Relaxed structures: Fm-3m Ni(100) on Pnma TiSi(110)

6 cells of Ni(100) on 1 of TiSi(110), with [011] along [001]; the film is strained by +1.7% and +1.1% in the plane and −1.6% along its normal. The learned potential PET-MAD placed the film on the substrate, for up to three pairs of terminations. DFT then relaxed up to 6 Å on each side of the interface, with the rest of the substrate held and the rest of the film rigid, and the same atoms of each slab alone.

The interface (42 Ni, 16 Si and 16 Ti atoms), relaxed in r2SCAN+rVV10:
74
Lattice="4.9881 0 0 0 7.4433 0 0 0 38.4" pbc="T T F"
Ti 1.946 5.649 7.601
Si 4.44 4.837 7.672
Si 1.782 0.673 7.896
Ti 4.365 7.326 8.55
Ti 0.637 2.788 8.977
Si 3.182 2.088 9.147
Si 0.682 5.229 9.66
Ti 3.116 4.489 10.034
Ti 1.85 7.371 10.479
Si 4.242 6.614 10.942
Si 1.804 2.362 11.175
Ti 4.354 1.622 11.58
Ti 0.635 4.475 12.086
Si 3.214 3.738 12.483
Si 0.722 6.939 12.753
Ti 3.133 6.191 13.17
Ti 1.855 1.627 13.64
Si 4.266 0.865 14.063
Si 1.795 4.114 14.329
Ti 4.373 3.365 14.684
Ti 0.634 6.205 15.269
Si 3.188 5.459 15.711
Si 0.733 1.209 15.892
Ti 3.122 0.471 16.401
Ti 1.828 3.37 16.722
Si 4.308 2.69 17.047
Si 1.793 5.731 17.731
Ti 4.306 5.086 18.109
Ti 0.552 0.464 18.322
Si 3.095 7.374 18.981
Ti 3.012 2.491 19.057
Si 0.551 2.874 19.122
Ni 1.734 6.206 20.358
Ni 4.337 6.296 20.505
Ni 1.743 1.227 20.582
Ni 4.343 1.281 20.604
Ni 4.274 3.955 20.595
Ni 1.81 3.874 20.675
Ni 0.559 0.048 22.318
Ni 3.035 0.072 22.274
Ni 0.552 2.57 22.296
Ni 3.05 2.574 22.273
Ni 0.549 5.114 22.319
Ni 3.043 5.1 22.295
Ni 1.8 1.335 23.979
Ni 4.289 1.333 23.965
Ni 1.798 3.821 23.976
Ni 4.291 3.819 23.974
Ni 1.805 6.306 24.011
Ni 4.281 6.304 24.007
Ni 0.55 0.098 25.688
Ni 3.044 0.098 25.688
Ni 0.55 2.579 25.688
Ni 3.044 2.579 25.688
Ni 0.55 5.06 25.688
Ni 3.044 5.06 25.688
Ni 1.797 1.338 27.395
Ni 4.291 1.338 27.395
Ni 1.797 3.819 27.395
Ni 4.291 3.819 27.395
Ni 1.797 6.3 27.395
Ni 4.291 6.3 27.395
Ni 0.55 0.098 29.103
Ni 3.044 0.098 29.103
Ni 0.55 2.579 29.103
Ni 3.044 2.579 29.103
Ni 0.55 5.06 29.103
Ni 3.044 5.06 29.103
Ni 1.797 1.338 30.811
Ni 4.291 1.338 30.811
Ni 1.797 3.819 30.811
Ni 4.291 3.819 30.811
Ni 1.797 6.3 30.811
Ni 4.291 6.3 30.811

The slab of Pnma TiSi(110) alone (16 Si and 16 Ti atoms), relaxed in r2SCAN+rVV10:
32
Lattice="4.9881 0 0 0 7.4433 0 0 0 25.6" pbc="T T F"
Ti 1.946 5.649 6.995
Si 4.44 4.837 7.066
Si 1.782 0.673 7.29
Ti 4.365 7.326 7.944
Ti 0.637 2.788 8.371
Si 3.182 2.088 8.541
Si 0.682 5.229 9.054
Ti 3.116 4.489 9.428
Ti 1.85 7.371 9.873
Si 4.242 6.614 10.336
Si 1.804 2.362 10.569
Ti 4.354 1.622 10.974
Ti 0.635 4.475 11.48
Si 3.214 3.738 11.877
Si 0.722 6.939 12.147
Ti 3.133 6.191 12.564
Ti 1.855 1.627 13.034
Si 4.271 0.879 13.441
Si 1.774 4.093 13.75
Ti 4.348 3.355 14.144
Ti 0.626 6.221 14.637
Si 3.18 5.483 15.053
Si 0.731 1.242 15.277
Ti 3.142 0.494 15.735
Ti 1.879 3.362 16.229
Si 4.316 2.629 16.568
Si 1.818 5.79 17.078
Ti 4.372 5.068 17.263
Ti 0.629 0.555 17.687
Si 3.236 7.199 18.323
Ti 3.045 2.208 18.633
Si 0.547 3.024 18.571

The strained slab of Fm-3m Ni(100) alone (42 Ni atoms), relaxed in r2SCAN+rVV10:
42
Lattice="4.9881 0 0 0 7.4433 0 0 0 24" pbc="T T F"
Ni 1.792 1.339 6.926
Ni 4.286 1.339 6.926
Ni 1.792 3.821 6.926
Ni 4.286 3.821 6.926
Ni 1.792 6.302 6.926
Ni 4.286 6.302 6.926
Ni 0.545 0.099 8.568
Ni 3.039 0.099 8.568
Ni 0.545 2.58 8.568
Ni 3.039 2.58 8.568
Ni 0.545 5.061 8.568
Ni 3.039 5.061 8.568
Ni 1.792 1.339 10.295
Ni 4.286 1.339 10.295
Ni 1.792 3.821 10.295
Ni 4.286 3.821 10.295
Ni 1.792 6.302 10.295
Ni 4.286 6.302 10.295
Ni 0.545 0.099 12
Ni 3.039 0.099 12
Ni 0.545 2.58 12
Ni 3.039 2.58 12
Ni 0.545 5.061 12
Ni 3.039 5.061 12
Ni 1.792 1.339 13.708
Ni 4.286 1.339 13.708
Ni 1.792 3.821 13.708
Ni 4.286 3.821 13.708
Ni 1.792 6.302 13.708
Ni 4.286 6.302 13.708
Ni 0.545 0.099 15.415
Ni 3.039 0.099 15.415
Ni 0.545 2.58 15.415
Ni 3.039 2.58 15.415
Ni 0.545 5.061 15.415
Ni 3.039 5.061 15.415
Ni 1.792 1.339 17.123
Ni 4.286 1.339 17.123
Ni 1.792 3.821 17.123
Ni 4.286 3.821 17.123
Ni 1.792 6.302 17.123
Ni 4.286 6.302 17.123

The interface (42 Ni, 16 Si and 16 Ti atoms), relaxed in r2SCAN+rVV10:
74
Lattice="4.9881 0 0 0 7.4433 0 0 0 38.4" pbc="T T F"
Si 1.836 0.611 7.338
Ti 4.349 0.014 7.955
Si 3.133 2.145 8.539
Ti 0.602 2.746 8.456
Si 0.633 5.261 8.809
Ti 3.092 4.509 9.468
Ti 1.853 7.362 9.866
Si 4.268 6.593 10.286
Si 1.816 2.371 10.59
Ti 4.36 1.622 10.964
Ti 0.645 4.509 11.405
Si 3.232 3.751 11.872
Si 0.725 6.955 12.138
Ti 3.129 6.202 12.559
Ti 1.855 1.627 13.01
Si 4.266 0.879 13.428
Si 1.772 4.101 13.706
Ti 4.349 3.353 14.124
Ti 0.628 6.239 14.569
Si 3.188 5.502 14.956
Si 0.78 1.245 15.315
Ti 3.193 0.504 15.814
Ti 1.908 3.396 16.228
Si 4.388 2.664 16.555
Si 1.821 5.908 16.815
Ti 4.354 5.162 17.083
Ti 0.608 0.418 17.776
Si 3.155 7.152 18.628
Ti 3.71 2.363 18.87
Ti 1.491 4.898 19.027
Si 1.269 2.347 19.328
Si 3.981 4.918 19.517
Ni 2.567 1.046 20.715
Ni 0.026 1.05 20.738
Ni 2.635 6.157 20.82
Ni 0.142 3.563 20.877
Ni 2.629 3.562 20.863
Ni 0.22 6.145 20.895
Ni 1.372 2.316 22.541
Ni 3.862 2.313 22.549
Ni 3.88 4.852 22.547
Ni 1.396 4.853 22.565
Ni 1.383 7.333 22.578
Ni 3.864 7.355 22.567
Ni 0.133 3.59 24.22
Ni 2.627 3.592 24.225
Ni 0.127 6.08 24.248
Ni 2.632 6.081 24.248
Ni 0.133 1.117 24.261
Ni 2.622 1.12 24.265
Ni 1.379 2.356 25.946
Ni 3.873 2.356 25.946
Ni 1.379 4.837 25.946
Ni 3.873 4.837 25.946
Ni 1.379 7.318 25.946
Ni 3.873 7.318 25.946
Ni 0.132 1.116 27.653
Ni 2.626 1.116 27.653
Ni 0.132 3.597 27.653
Ni 2.626 3.597 27.653
Ni 0.132 6.078 27.653
Ni 2.626 6.078 27.653
Ni 1.379 2.356 29.361
Ni 3.873 2.356 29.361
Ni 1.379 4.837 29.361
Ni 3.873 4.837 29.361
Ni 1.379 7.318 29.361
Ni 3.873 7.318 29.361
Ni 0.132 1.116 31.068
Ni 2.626 1.116 31.068
Ni 0.132 3.597 31.068
Ni 2.626 3.597 31.068
Ni 0.132 6.078 31.068
Ni 2.626 6.078 31.068

The slab of Pnma TiSi(110) alone (16 Si and 16 Ti atoms), relaxed in r2SCAN+rVV10:
32
Lattice="4.9881 0 0 0 7.4433 0 0 0 25.6" pbc="T T F"
Si 1.836 0.611 6.569
Ti 4.349 0.014 7.186
Ti 0.602 2.746 7.687
Si 3.133 2.145 7.769
Si 0.633 5.261 8.04
Ti 3.092 4.509 8.698
Ti 1.853 7.362 9.097
Si 4.268 6.593 9.517
Si 1.816 2.371 9.821
Ti 4.36 1.622 10.194
Ti 0.645 4.509 10.636
Si 3.232 3.751 11.102
Si 0.725 6.955 11.369
Ti 3.129 6.202 11.789
Ti 1.855 1.627 12.241
Si 4.266 0.879 12.658
Si 1.772 4.101 12.937
Ti 4.349 3.353 13.354
Ti 0.642 6.237 13.835
Si 3.218 5.479 14.255
Si 0.733 1.27 14.501
Ti 3.144 0.507 14.97
Ti 1.873 3.398 15.434
Si 4.318 2.65 15.806
Si 1.79 5.883 16.106
Ti 4.366 5.111 16.538
Ti 0.628 0.534 16.927
Si 3.159 7.222 17.574
Ti 3.096 2.293 17.942
Si 0.65 2.886 17.872
Ti 1.862 5.029 18.441
Si 4.314 4.41 19.048
